Relaxed structures: P63mc MoN(11-20) on Pnna BiNbO4(010)

1 cell of MoN(11-20) on 2 of BiNbO4(010), with [0001] along [100]; the film is strained by +0.8% and +0.3% in the plane and −0.3% along its normal. The learned potential PET-MAD placed the film on the substrate, for up to three pairs of terminations. DFT then relaxed up to 6 Å on each side of the interface, with the rest of the substrate held and the rest of the film rigid, and the same atoms of each slab alone.

The interface (16 Bi, 40 Mo, 40 N, 16 Nb and 64 O atoms), relaxed in r2SCAN+rVV10:
176
Lattice="0 5.6805 0 -9.9596 0 0 0 0 50.4" pbc="T T F"
Bi -6.38 4.158 6.935
Bi -1.4 4.158 6.935
O -5.592 2.336 7.511
O -0.612 2.336 7.511
O -9.667 5.044 7.655
O -4.688 5.044 7.655
O -7.495 0.698 8.714
O -2.515 0.698 8.714
O -7.373 3.715 8.731
O -2.394 3.715 8.731
Nb -6.252 1.892 9.28
Nb -1.273 1.892 9.28
Nb -8.845 4.854 9.394
Nb -3.865 4.854 9.394
O -9.892 3.488 10.034
O -4.912 3.488 10.034
O -4.995 0.695 10.063
O -0.015 0.695 10.063
O -7.07 2.359 11.05
O -2.091 2.359 11.05
O -7.924 5.189 11.15
O -2.944 5.189 11.15
Bi -8.591 1.42 12.244
Bi -3.611 1.42 12.244
Bi -6.349 4.26 12.244
Bi -1.369 4.26 12.244
O -7.052 0.469 13.398
O -2.073 0.469 13.398
O -7.887 3.31 13.398
O -2.907 3.31 13.398
O -9.935 2.041 14.492
O -4.955 2.041 14.492
O -5.005 4.881 14.492
O -0.025 4.881 14.492
Nb -6.225 0.859 15.162
Nb -1.245 0.859 15.162
Nb -8.715 3.699 15.162
Nb -3.735 3.699 15.162
O -7.495 2.041 15.832
O -2.515 2.041 15.832
O -7.445 4.881 15.832
O -2.465 4.881 15.832
O -5.397 0.469 16.926
O -0.417 0.469 16.926
O -9.542 3.31 16.926
O -4.563 3.31 16.926
Bi -8.839 1.42 18.08
Bi -3.859 1.42 18.08
Bi -6.101 4.26 18.08
Bi -1.121 4.26 18.08
O -5.397 2.371 19.234
O -0.417 2.371 19.234
O -9.542 5.211 19.234
O -4.563 5.211 19.234
O -7.495 0.799 20.328
O -2.515 0.799 20.328
O -7.445 3.639 20.328
O -2.465 3.639 20.328
Nb -6.225 1.981 20.998
Nb -1.245 1.981 20.998
Nb -8.715 4.821 20.998
Nb -3.735 4.821 20.998
O -9.935 0.799 21.668
O -4.955 0.799 21.668
O -5.005 3.639 21.668
O -0.025 3.639 21.668
O -7.052 2.371 22.762
O -2.073 2.371 22.762
O -7.887 5.211 22.762
O -2.907 5.211 22.762
Bi -8.591 1.42 23.916
Bi -3.611 1.42 23.916
Bi -6.349 4.26 23.916
Bi -1.369 4.26 23.916
O -6.923 0.555 25.008
O -1.942 0.558 25.004
O -8.011 3.404 25.022
O -3.038 3.412 25.016
O -9.64 1.693 26.294
O -4.656 1.694 26.304
O -5.288 4.544 26.273
O -0.31 4.546 26.271
Nb -6.075 0.625 26.823
Nb -1.101 0.631 26.815
Nb -8.72 3.571 26.894
Nb -3.733 3.576 26.885
O -7.228 2.177 27.305
O -2.243 2.189 27.297
O -7.786 5.082 27.333
O -2.792 5.077 27.332
O -5.777 0.36 28.749
O -0.771 0.38 28.748
O -9.378 3.139 28.72
O -4.409 3.165 28.728
Bi -8.212 1.155 29.06
Bi -3.262 1.195 29.066
N -1.902 2.013 30.737
Mo -0.053 3.347 30.717
Mo -4.996 3.382 30.72
Mo -0.521 0.47 30.816
N -6.873 1.996 30.765
N -8.675 4.835 30.837
Mo -5.463 0.514 30.876
N -3.704 4.824 30.868
Mo -7.886 3.318 32.042
Mo -2.704 0.459 32.085
N -9.47 1.744 32.104
N -4.479 1.779 32.126
N -6.115 4.536 32.086
N -1.115 4.562 32.106
Mo -7.708 0.472 32.16
Mo -2.859 3.303 32.155
Mo -5.397 0.44 33.547
N -6.948 1.979 33.542
Mo -0.164 3.271 33.508
N -8.6 4.749 33.55
Mo -0.415 0.431 33.602
N -1.947 1.922 33.552
Mo -5.171 3.284 33.574
N -3.643 4.818 33.566
Mo -7.656 0.438 34.913
Mo -2.906 3.281 34.909
Mo -2.669 0.44 35.021
N -4.442 1.736 34.968
N -9.432 1.787 34.98
Mo -7.901 3.281 35.022
N -6.13 4.615 34.982
N -1.137 4.57 34.973
Mo -0.434 0.419 36.346
Mo -5.146 3.246 36.329
Mo -5.42 0.407 36.419
N -6.939 1.924 36.373
N -1.954 1.981 36.39
Mo -0.172 3.258 36.432
N -8.624 4.828 36.38
N -3.643 4.77 36.386
Mo -2.679 0.464 37.763
N -9.408 1.729 37.813
N -4.456 1.804 37.812
Mo -7.901 3.297 37.768
N -6.123 4.573 37.813
N -1.158 4.626 37.815
Mo -7.629 0.454 37.857
Mo -2.949 3.308 37.857
Mo -5.417 0.421 39.213
N -1.964 1.926 39.239
N -6.939 1.963 39.236
Mo -0.179 3.255 39.201
N -8.611 4.763 39.233
N -3.64 4.808 39.245
Mo -0.424 0.416 39.314
Mo -5.17 3.263 39.318
Mo -7.682 0.455 40.613
Mo -7.89 3.295 40.634
Mo -2.908 3.285 40.628
Mo -2.688 0.443 40.655
N -4.457 1.742 40.688
N -9.438 1.812 40.669
N -6.123 4.65 40.675
N -1.138 4.583 40.684
Mo -0.368 0.429 42.065
N -6.912 1.909 42.063
N -1.936 1.929 42.084
Mo -5.227 3.275 42.08
N -8.649 4.758 42.068
N -3.662 4.762 42.086
Mo -5.333 0.452 42.317
Mo -0.267 3.294 42.322
Mo -7.736 0.444 43.268
Mo -2.701 0.402 43.279
Mo -2.896 3.237 43.289
Mo -7.814 3.279 43.258
N -9.284 1.821 43.476
N -4.323 1.815 43.473
N -6.271 4.658 43.483
N -1.274 4.656 43.473

The strained slab of P63mc MoN(11-20) alone (40 Mo and 40 N atoms), relaxed in r2SCAN+rVV10:
80
Lattice="0 5.6805 0 -9.9596 0 0 0 0 25.92" pbc="T T F"
N -6.793 2.002 6.639
N -1.815 1.99 6.646
N -3.728 4.847 6.635
N -8.707 4.823 6.659
Mo -5.434 0.579 6.79
Mo -0.468 0.561 6.766
Mo -5.065 3.425 6.782
Mo -0.115 3.403 6.774
Mo -2.709 0.498 7.823
Mo -7.806 3.325 7.809
Mo -7.701 0.495 7.957
N -9.362 1.797 7.96
N -4.392 1.814 7.965
Mo -2.825 3.347 7.97
N -6.132 4.634 7.952
N -1.157 4.659 7.976
Mo -5.381 0.484 9.368
Mo -0.405 0.473 9.394
N -6.925 2.02 9.383
N -1.936 1.954 9.399
Mo -5.149 3.321 9.408
Mo -0.15 3.317 9.364
N -8.579 4.786 9.391
N -3.605 4.868 9.389
Mo -7.629 0.48 10.748
Mo -2.893 3.325 10.745
N -9.422 1.826 10.825
N -4.436 1.781 10.809
N -1.094 4.626 10.814
N -6.088 4.665 10.818
Mo -2.632 0.485 10.867
Mo -7.879 3.321 10.87
Mo -0.414 0.461 12.204
N -6.918 1.966 12.23
N -1.934 2.023 12.247
Mo -5.126 3.288 12.186
N -3.622 4.812 12.243
N -8.604 4.87 12.237
Mo -5.399 0.449 12.276
Mo -0.152 3.3 12.29
Mo -2.658 0.506 13.62
Mo -7.881 3.339 13.626
Mo -7.609 0.496 13.714
N -9.388 1.771 13.67
N -4.436 1.846 13.669
Mo -2.928 3.35 13.714
N -6.102 4.614 13.67
N -1.138 4.668 13.672
Mo -5.396 0.463 15.07
N -6.919 2.005 15.093
N -1.944 1.968 15.096
Mo -0.158 3.297 15.059
N -8.591 4.805 15.09
N -3.619 4.85 15.103
Mo -0.404 0.458 15.172
Mo -5.149 3.305 15.175
Mo -7.661 0.497 16.47
Mo -2.668 0.485 16.512
N -4.436 1.784 16.545
N -9.418 1.854 16.526
Mo -7.87 3.337 16.492
Mo -2.887 3.327 16.485
N -1.118 4.625 16.541
N -6.102 4.691 16.532
Mo -0.348 0.471 17.923
N -6.891 1.951 17.92
N -1.915 1.971 17.941
Mo -5.206 3.317 17.937
N -8.629 4.8 17.925
N -3.641 4.804 17.943
Mo -5.313 0.494 18.174
Mo -0.246 3.336 18.179
Mo -2.681 0.444 19.136
Mo -7.716 0.486 19.125
Mo -7.793 3.321 19.115
Mo -2.876 3.279 19.146
N -9.264 1.863 19.333
N -4.303 1.857 19.331
N -6.251 4.7 19.34
N -1.253 4.698 19.33

The interface (16 Bi, 40 Mo, 40 N, 16 Nb and 64 O atoms), relaxed in r2SCAN+rVV10:
176
Lattice="0 5.6805 0 -9.9596 0 0 0 0 50.4" pbc="T T F"
Bi -6.38 4.158 6.939
Bi -1.4 4.158 6.939
O -5.592 2.336 7.515
O -0.612 2.336 7.515
O -9.667 5.044 7.659
O -4.688 5.044 7.659
O -7.495 0.698 8.717
O -2.515 0.698 8.717
O -7.373 3.715 8.734
O -2.394 3.715 8.734
Nb -6.252 1.892 9.283
Nb -1.273 1.892 9.283
Nb -8.845 4.854 9.398
Nb -3.865 4.854 9.398
O -9.892 3.488 10.038
O -4.912 3.488 10.038
O -4.995 0.695 10.067
O -0.015 0.695 10.067
O -7.07 2.359 11.054
O -2.091 2.359 11.054
O -7.924 5.189 11.154
O -2.944 5.189 11.154
Bi -8.591 1.42 12.248
Bi -3.611 1.42 12.248
Bi -6.349 4.26 12.248
Bi -1.369 4.26 12.248
O -7.052 0.469 13.402
O -2.073 0.469 13.402
O -7.887 3.31 13.402
O -2.907 3.31 13.402
O -9.935 2.041 14.496
O -4.955 2.041 14.496
O -5.005 4.881 14.496
O -0.025 4.881 14.496
Nb -6.225 0.859 15.166
Nb -1.245 0.859 15.166
Nb -8.715 3.699 15.166
Nb -3.735 3.699 15.166
O -7.495 2.041 15.836
O -2.515 2.041 15.836
O -7.445 4.881 15.836
O -2.465 4.881 15.836
O -5.397 0.469 16.93
O -0.417 0.469 16.93
O -9.542 3.31 16.93
O -4.563 3.31 16.93
Bi -8.839 1.42 18.084
Bi -3.859 1.42 18.084
Bi -6.101 4.26 18.084
Bi -1.121 4.26 18.084
O -5.397 2.371 19.238
O -0.417 2.371 19.238
O -9.542 5.211 19.238
O -4.563 5.211 19.238
O -7.495 0.799 20.332
O -2.515 0.799 20.332
O -7.445 3.639 20.332
O -2.465 3.639 20.332
Nb -6.225 1.981 21.002
Nb -1.245 1.981 21.002
Nb -8.715 4.821 21.002
Nb -3.735 4.821 21.002
O -9.935 0.799 21.672
O -4.955 0.799 21.672
O -5.005 3.639 21.672
O -0.025 3.639 21.672
O -7.052 2.371 22.766
O -2.073 2.371 22.766
O -7.887 5.211 22.766
O -2.907 5.211 22.766
Bi -8.591 1.42 23.92
Bi -3.611 1.42 23.92
Bi -6.349 4.26 23.92
Bi -1.369 4.26 23.92
O -6.922 0.558 25.009
O -1.942 0.555 25.011
O -8.018 3.412 25.02
O -3.032 3.404 25.026
O -9.636 1.694 26.307
O -4.661 1.693 26.299
O -5.291 4.546 26.276
O -0.309 4.543 26.276
Nb -6.081 0.631 26.82
Nb -1.096 0.624 26.826
Nb -8.713 3.576 26.888
Nb -3.74 3.572 26.898
O -7.223 2.189 27.301
O -2.248 2.178 27.308
O -7.773 5.078 27.336
O -2.807 5.083 27.336
O -4.397 3.14 28.724
O -9.388 3.166 28.732
O -5.752 0.38 28.752
O -0.798 0.36 28.752
Bi -8.245 1.192 29.069
Bi -3.231 1.158 29.065
N -6.882 2.013 30.741
Mo -5.032 3.348 30.722
Mo -0.017 3.383 30.723
Mo -5.498 0.474 30.819
N -1.892 1.997 30.77
N -3.696 4.835 30.843
Mo -0.482 0.516 30.884
N -8.685 4.829 30.872
Mo -7.684 0.462 32.091
N -4.492 1.746 32.108
N -9.456 1.783 32.13
Mo -2.905 3.318 32.05
N -1.137 4.536 32.09
N -6.097 4.564 32.109
Mo -2.731 0.472 32.166
Mo -7.842 3.306 32.152
Mo -0.414 0.442 33.546
N -1.966 1.98 33.546
Mo -5.147 3.273 33.512
Mo -5.399 0.433 33.605
N -6.932 1.926 33.556
Mo -0.189 3.284 33.578
N -8.62 4.815 33.569
N -3.626 4.751 33.556
Mo -2.677 0.438 34.913
Mo -7.896 3.283 34.926
Mo -7.652 0.443 35.022
N -9.429 1.737 34.976
N -4.449 1.789 34.981
Mo -2.913 3.28 35.026
N -6.119 4.571 34.978
N -1.149 4.621 34.981
Mo -5.41 0.42 36.343
Mo -0.187 3.253 36.337
Mo -0.458 0.408 36.431
N -1.965 1.912 36.386
N -6.917 1.988 36.388
Mo -5.138 3.263 36.432
N -8.627 4.771 36.389
N -3.631 4.825 36.387
Mo -7.635 0.471 37.763
N -4.443 1.736 37.824
N -9.427 1.793 37.806
Mo -2.923 3.298 37.78
N -6.131 4.627 37.819
N -1.153 4.569 37.814
Mo -2.661 0.458 37.866
Mo -7.908 3.31 37.853
Mo -0.432 0.424 39.214
N -6.939 1.926 39.243
N -1.955 1.968 39.244
Mo -5.16 3.26 39.212
N -8.612 4.81 39.244
N -3.631 4.764 39.242
Mo -5.401 0.42 39.318
Mo -0.181 3.264 39.313
Mo -2.69 0.457 40.616
Mo -7.886 3.289 40.629
Mo -2.91 3.297 40.648
Mo -7.66 0.446 40.657
N -9.43 1.743 40.68
N -4.453 1.807 40.671
N -6.115 4.587 40.684
N -1.138 4.645 40.674
Mo -5.342 0.431 42.082
N -6.913 1.931 42.088
N -1.929 1.917 42.067
Mo -0.248 3.276 42.095
N -8.639 4.765 42.086
N -3.662 4.767 42.073
Mo -0.352 0.451 42.291
Mo -5.242 3.293 42.299
Mo -7.668 0.39 43.282
Mo -2.715 0.411 43.28
Mo -7.886 3.229 43.286
Mo -2.867 3.249 43.267
N -9.3 1.812 43.47
N -4.303 1.81 43.474
N -6.248 4.657 43.47
N -1.277 4.656 43.48

The strained slab of P63mc MoN(11-20) alone (40 Mo and 40 N atoms), relaxed in r2SCAN+rVV10:
80
Lattice="0 5.6805 0 -9.9596 0 0 0 0 25.92" pbc="T T F"
N -1.811 2.004 6.644
N -8.707 4.848 6.64
N -6.795 1.992 6.651
N -3.726 4.826 6.664
Mo -5.449 0.564 6.766
Mo -0.454 0.58 6.794
Mo -5.091 3.406 6.775
Mo -0.083 3.425 6.785
Mo -7.688 0.5 7.832
Mo -2.826 3.327 7.818
Mo -2.72 0.497 7.963
N -9.369 1.815 7.968
N -4.383 1.797 7.963
Mo -7.804 3.349 7.965
N -1.152 4.635 7.956
N -6.134 4.66 7.977
Mo -5.386 0.473 9.398
Mo -0.399 0.485 9.369
N -6.919 1.959 9.402
N -1.942 2.021 9.387
Mo -5.13 3.317 9.364
Mo -0.164 3.32 9.411
N -3.602 4.788 9.396
N -8.581 4.863 9.393
Mo -2.649 0.478 10.748
N -9.422 1.782 10.816
N -4.437 1.83 10.825
Mo -7.881 3.326 10.765
N -6.074 4.625 10.816
N -1.106 4.671 10.818
Mo -7.614 0.487 10.866
Mo -2.889 3.319 10.873
Mo -5.388 0.461 12.199
N -6.895 2.029 12.244
N -1.943 1.954 12.243
Mo -0.166 3.294 12.194
N -8.605 4.813 12.245
N -3.61 4.866 12.244
Mo -0.436 0.45 12.288
Mo -5.116 3.305 12.288
Mo -7.613 0.512 13.619
Mo -2.901 3.339 13.637
Mo -2.639 0.5 13.723
N -9.405 1.835 13.663
N -4.421 1.777 13.68
Mo -7.886 3.352 13.709
N -1.131 4.611 13.67
N -6.11 4.668 13.676
Mo -0.411 0.465 15.07
N -6.917 1.968 15.1
N -1.934 2.009 15.101
Mo -5.138 3.301 15.069
N -3.609 4.805 15.098
N -8.591 4.851 15.1
Mo -5.379 0.462 15.174
Mo -0.16 3.306 15.169
Mo -7.638 0.487 16.513
Mo -2.669 0.498 16.473
N -9.409 1.785 16.537
N -4.431 1.848 16.528
Mo -7.864 3.33 16.485
Mo -2.888 3.338 16.504
N -6.093 4.628 16.541
N -1.116 4.687 16.531
Mo -5.32 0.472 17.939
N -6.891 1.972 17.944
N -1.907 1.959 17.924
N -8.617 4.806 17.942
N -3.64 4.808 17.93
Mo -0.227 3.317 17.951
Mo -0.331 0.492 18.147
Mo -5.22 3.334 18.155
Mo -7.646 0.432 19.139
Mo -2.693 0.452 19.137
Mo -7.864 3.27 19.143
Mo -2.845 3.29 19.123
N -9.278 1.854 19.327
N -4.281 1.851 19.331
N -6.226 4.699 19.327
N -1.255 4.697 19.336

The interface (16 Bi, 40 Mo, 40 N, 16 Nb and 64 O atoms), relaxed in r2SCAN+rVV10:
176
Lattice="0 5.6805 0 -9.9596 0 0 0 0 51.2" pbc="T T F"
Bi -6.38 4.158 6.715
Bi -1.4 4.158 6.715
O -5.592 2.336 7.29
O -0.612 2.336 7.29
O -9.667 5.044 7.434
O -4.688 5.044 7.434
O -7.495 0.698 8.493
O -2.515 0.698 8.493
O -7.373 3.715 8.51
O -2.394 3.715 8.51
Nb -6.252 1.892 9.059
Nb -1.273 1.892 9.059
Nb -8.845 4.854 9.174
Nb -3.865 4.854 9.174
O -4.995 0.695 9.842
O -0.015 0.695 9.842
O -9.892 3.488 9.814
O -4.912 3.488 9.814
O -7.07 2.359 10.829
O -2.091 2.359 10.829
O -7.924 5.189 10.93
O -2.944 5.189 10.93
Bi -8.591 1.42 12.024
Bi -3.611 1.42 12.024
Bi -6.349 4.26 12.024
Bi -1.369 4.26 12.024
O -7.052 0.469 13.178
O -2.073 0.469 13.178
O -7.887 3.31 13.178
O -2.907 3.31 13.178
O -9.935 2.041 14.272
O -4.955 2.041 14.272
O -5.005 4.881 14.272
O -0.025 4.881 14.272
Nb -6.225 0.859 14.942
Nb -1.245 0.859 14.942
Nb -8.715 3.699 14.942
Nb -3.735 3.699 14.942
O -7.495 2.041 15.612
O -2.515 2.041 15.612
O -7.445 4.881 15.612
O -2.465 4.881 15.612
O -5.397 0.469 16.706
O -0.417 0.469 16.706
O -9.542 3.31 16.706
O -4.563 3.31 16.706
Bi -8.839 1.42 17.86
Bi -3.859 1.42 17.86
Bi -6.101 4.26 17.86
Bi -1.121 4.26 17.86
O -5.397 2.371 19.014
O -0.417 2.371 19.014
O -9.542 5.211 19.014
O -4.563 5.211 19.014
O -7.495 0.799 20.108
O -2.515 0.799 20.108
O -7.445 3.639 20.108
O -2.465 3.639 20.108
Nb -6.225 1.981 20.778
Nb -1.245 1.981 20.778
Nb -8.715 4.821 20.778
Nb -3.735 4.821 20.778
O -9.935 0.799 21.448
O -4.955 0.799 21.448
O -5.005 3.639 21.448
O -0.025 3.639 21.448
O -7.052 2.371 22.542
O -2.073 2.371 22.542
O -7.887 5.211 22.542
O -2.907 5.211 22.542
Bi -8.591 1.42 23.696
Bi -3.611 1.42 23.696
Bi -6.349 4.26 23.696
Bi -1.369 4.26 23.696
O -1.972 0.531 24.739
O -6.974 0.506 24.847
O -3.013 3.386 24.816
O -7.861 3.325 24.894
O -9.687 1.801 25.939
O -0.192 4.634 25.969
O -4.755 1.764 26.096
O -5.242 4.582 26.107
Nb -1.11 0.709 26.502
Nb -6.095 0.624 26.599
Nb -8.716 3.608 26.726
Nb -3.67 3.578 26.713
O -2.267 2.141 27.101
O -2.666 5.02 27.139
O -7.305 2.012 27.281
O -7.758 5.085 27.335
O -0.501 0.419 28.344
O -9.357 3.045 28.41
O -4.425 3.268 28.533
O -5.564 0.281 28.587
Bi -8.491 1.144 28.932
Bi -2.492 1.198 29.347
Mo -5.172 0.512 30.358
Mo -4.706 3.309 30.39
N -6.441 2.101 30.607
N -3.395 4.979 30.604
N -5.757 4.701 31.821
N -8.972 1.875 31.947
N -4.123 1.869 31.913
Mo -2.609 3.371 31.886
Mo -7.242 0.566 31.979
Mo -7.503 3.301 32.003
N -0.889 4.695 32.007
Mo -2.334 0.451 32.102
N -1.597 2.052 33.248
Mo -9.784 3.358 33.154
N -8.266 4.883 33.232
Mo -5.004 0.533 33.291
Mo -0.062 0.508 33.261
N -6.565 2.038 33.35
Mo -4.858 3.365 33.326
N -3.318 4.844 33.363
Mo -7.325 0.518 34.705
N -4.087 1.837 34.729
N -9.099 1.913 34.706
Mo -7.559 3.38 34.705
Mo -2.551 3.353 34.706
N -5.795 4.725 34.72
N -0.779 4.682 34.717
Mo -2.339 0.535 34.75
Mo -0.077 0.53 36.089
N -6.59 2.023 36.12
N -1.606 2.08 36.137
Mo -4.812 3.359 36.074
N -8.276 4.927 36.127
N -3.295 4.87 36.133
Mo -5.072 0.506 36.166
Mo -9.784 3.357 36.179
Mo -2.33 0.563 37.51
Mo -7.553 3.396 37.515
Mo -7.281 0.553 37.604
N -9.06 1.829 37.56
N -4.108 1.903 37.559
Mo -2.601 3.408 37.604
N -5.775 4.672 37.56
N -0.81 4.725 37.562
Mo -9.778 3.345 38.935
Mo -5.066 0.518 38.953
Mo -0.092 0.506 39.025
N -1.611 2.023 38.979
N -6.586 2.08 38.996
Mo -4.804 3.357 39.039
N -8.274 4.87 38.992
N -3.296 4.927 38.986
Mo -7.341 0.551 40.375
Mo -2.307 0.561 40.437
N -9.091 1.906 40.401
N -4.097 1.851 40.42
Mo -7.572 3.414 40.442
Mo -2.543 3.38 40.371
N -5.777 4.736 40.42
N -0.792 4.688 40.398
Mo -5.01 0.514 41.847
N -6.564 2.014 41.788
Mo -4.865 3.352 41.817
N -3.309 4.856 41.788
Mo -0.075 0.512 41.855
N -1.583 2.029 41.905
N -8.283 4.878 41.907
Mo -9.784 3.354 41.967
Mo -2.429 0.436 43.117
N -8.987 1.879 43.137
Mo -7.441 3.291 43.115
N -0.879 4.715 43.13
Mo -7.318 0.646 43.167
Mo -2.555 3.473 43.152
N -4.007 1.897 43.295
N -5.862 4.737 43.303
Mo -5.072 0.603 44.434
Mo -4.787 3.441 44.441
N -6.472 2.042 44.54
N -3.384 4.87 44.534

The strained slab of P63mc MoN(11-20) alone (40 Mo and 40 N atoms), relaxed in r2SCAN+rVV10:
80
Lattice="0 5.6805 0 -9.9596 0 0 0 0 28" pbc="T T F"
Mo -4.968 0.45 7.086
N -6.452 1.887 7.068
N -3.478 4.77 7.078
Mo -4.96 3.303 7.153
N -6.545 4.723 7.183
N -4.07 1.819 8.329
Mo -7.356 0.492 8.394
N -8.957 1.853 8.399
Mo -7.427 3.259 8.366
Mo -2.613 3.345 8.378
N -0.886 4.651 8.418
Mo -2.391 0.36 8.462
Mo -9.801 3.294 9.59
Mo -4.984 0.46 9.72
Mo -0.048 0.457 9.725
N -1.598 1.959 9.659
N -8.282 4.779 9.684
N -6.58 1.943 9.765
Mo -4.908 3.266 9.757
N -3.324 4.776 9.765
Mo -7.353 0.439 11.107
Mo -2.364 0.459 11.145
N -9.109 1.85 11.135
Mo -2.549 3.286 11.127
N -5.8 4.646 11.127
N -0.805 4.617 11.142
N -4.108 1.794 11.162
Mo -7.573 3.311 11.151
Mo -0.082 0.455 12.501
N -6.603 1.952 12.547
Mo -4.816 3.296 12.534
Mo -5.084 0.435 12.594
N -1.619 2.009 12.565
Mo -9.796 3.286 12.607
N -3.307 4.798 12.56
N -8.289 4.856 12.555
Mo -2.343 0.492 13.937
Mo -7.566 3.325 13.943
Mo -7.294 0.482 14.032
N -9.073 1.757 13.988
N -4.121 1.832 13.986
Mo -2.613 3.337 14.031
N -5.787 4.601 13.988
N -0.823 4.654 13.989
Mo -5.079 0.447 15.38
N -6.599 2.009 15.424
N -1.623 1.952 15.407
Mo -9.791 3.274 15.363
N -8.287 4.798 15.42
N -3.309 4.856 15.414
Mo -0.104 0.435 15.453
Mo -4.816 3.286 15.466
Mo -7.354 0.48 16.803
N -9.104 1.835 16.828
N -4.109 1.78 16.848
Mo -2.555 3.309 16.799
N -0.804 4.617 16.826
N -5.79 4.665 16.847
Mo -2.319 0.49 16.864
Mo -7.585 3.343 16.869
N -6.577 1.943 18.215
Mo -4.877 3.281 18.244
N -3.321 4.784 18.215
Mo -5.023 0.443 18.275
Mo -0.088 0.441 18.282
N -1.596 1.958 18.333
N -8.295 4.807 18.335
Mo -9.796 3.283 18.394
Mo -2.441 0.365 19.545
Mo -7.453 3.22 19.543
Mo -7.33 0.575 19.594
N -8.999 1.808 19.564
Mo -2.568 3.402 19.58
N -0.892 4.644 19.558
N -4.019 1.825 19.722
N -5.874 4.666 19.73
Mo -5.084 0.532 20.862
Mo -4.8 3.37 20.868
N -6.485 1.971 20.967
N -3.397 4.799 20.961
